Relaxed structures from a DFT study of a neutral B atom on Ga's site in clean GaN(000-1)-2×2 with Ga adatoms

They can include metastable forms and reference structures, such as a clean host or a free molecule. Learned potentials proposed many of the starting structures, and made any amorphous part.

A slab (BGa62H18N63), relaxed in r2SCAN+rVV10 with the first 45 atoms held:
144
Lattice="11.0051 0 0 -5.5026 9.5307 0 0 0 27.5" pbc="T T F"
H 3.243 0.852 6
H 8.646 2.382 6
H -0.883 3.12 6
H -2.26 4.028 6
H 3.143 5.559 6
H 4.619 6.297 6
H 3.243 7.205 6
H -2.359 8.736 6
H -0.883 9.474 6
N 3.668 0 6.337
N -1.834 3.177 6.337
N 3.668 6.354 6.337
H 9.171 0 6.707
H 0.917 1.588 6.707
H 6.42 1.588 6.707
H 3.668 3.177 6.707
H 0.917 4.765 6.707
H 6.42 4.765 6.707
H -1.834 6.354 6.707
H -4.585 7.942 6.707
H 0.917 7.942 6.707
Ga 3.668 0 8.277
Ga 9.171 0 8.277
Ga 0.917 1.588 8.277
Ga 6.42 1.588 8.277
Ga -1.834 3.177 8.277
Ga 3.668 3.177 8.277
Ga 0.917 4.765 8.277
Ga 6.42 4.765 8.277
Ga -1.834 6.354 8.277
Ga 3.668 6.354 8.277
Ga -4.585 7.942 8.277
Ga 0.917 7.942 8.277
N 1.834 0 8.915
N 7.337 0 8.915
N -0.917 1.588 8.915
N 4.586 1.588 8.915
N 1.834 3.177 8.915
N 7.337 3.177 8.915
N -0.917 4.765 8.915
N 4.585 4.765 8.915
N -3.668 6.354 8.915
N 1.834 6.354 8.915
N -0.917 7.942 8.915
N 4.585 7.942 8.915
Ga 7.334 0.007 10.843
Ga 7.343 3.176 10.849
Ga 7.333 6.35 10.842
Ga 1.835 6.356 10.848
Ga -3.667 9.526 10.849
Ga -0.914 1.591 10.854
Ga 4.566 1.615 10.898
Ga 1.868 3.179 10.877
Ga 4.564 4.738 10.891
Ga -0.913 4.763 10.862
Ga -0.924 7.949 10.855
Ga 4.581 7.935 10.862
N 3.664 0.005 11.491
N 9.17 0.004 11.492
N 0.924 1.589 11.472
N 6.416 1.595 11.485
N 9.171 3.174 11.493
N 0.926 4.765 11.482
N 6.412 4.758 11.472
N 3.663 6.344 11.488
N -1.837 6.357 11.493
N -4.584 7.941 11.488
N 0.914 7.944 11.475
N 3.666 3.18 11.736
Ga 9.169 0.006 13.43
Ga 3.649 0.069 13.423
Ga 0.991 1.615 13.399
Ga 6.369 1.639 13.418
Ga -1.825 3.171 13.429
B 3.672 3.169 13.404
Ga 0.997 4.741 13.416
Ga 6.359 4.714 13.399
Ga 3.649 6.272 13.421
Ga -1.839 6.358 13.43
Ga 6.419 7.931 13.424
Ga 0.91 7.953 13.403
N 4.452 1.819 13.938
N 2.096 3.167 13.972
N 4.462 4.532 13.973
N -0.87 4.757 14.014
N 4.568 7.897 14.014
N 1.821 0.002 14.07
N 7.299 0.025 14.059
N -0.854 1.598 14.063
N 7.34 3.188 14.07
N 7.296 6.304 14.062
N 1.82 6.375 14.068
N -0.921 7.987 14.061
Ga 4.556 1.638 15.885
Ga -0.905 4.759 15.934
Ga 4.585 7.929 15.934
Ga 1.821 0.021 16.015
Ga -0.876 1.589 16.012
Ga 1.879 3.15 15.958
Ga 7.324 3.198 16.015
Ga 4.585 4.712 15.959
Ga 7.314 6.318 16.011
Ga 1.821 6.374 16.01
Ga -0.893 7.952 16.009
Ga 1.812 9.514 16.008
N 3.679 0.026 16.547
N 6.391 1.591 16.548
N 0.934 4.741 16.543
N 3.68 6.326 16.543
N -1.832 3.175 16.568
N 3.67 3.172 16.624
N -1.832 6.351 16.556
N 6.42 7.939 16.568
N 3.669 9.527 16.556
N 0.934 1.603 16.788
N 6.398 4.757 16.788
N 0.918 7.939 16.803
Ga 3.736 0.112 18.474
Ga 6.288 1.585 18.474
Ga 3.733 3.062 18.528
Ga -1.77 3.279 18.486
Ga 0.81 4.746 18.469
Ga -1.769 6.244 18.479
Ga 3.737 6.436 18.469
Ga 6.298 7.937 18.486
Ga 3.729 9.418 18.479
Ga 0.922 1.592 18.884
Ga 6.412 4.762 18.884
Ga 0.919 7.937 18.88
N 7.396 0.101 19.235
N 4.592 1.575 19.206
N 9.97 1.581 19.244
N 7.395 3.07 19.237
N -0.904 4.763 19.159
N 1.896 6.245 19.23
N -3.604 6.452 19.244
N -1.035 7.941 19.235
N 4.58 7.928 19.159
N -3.606 9.426 19.237
N 1.895 3.278 19.273
N 4.466 4.762 19.273
Ga 8.248 1.583 20.181
Ga 2.744 4.777 20.204
Ga -2.745 7.944 20.181
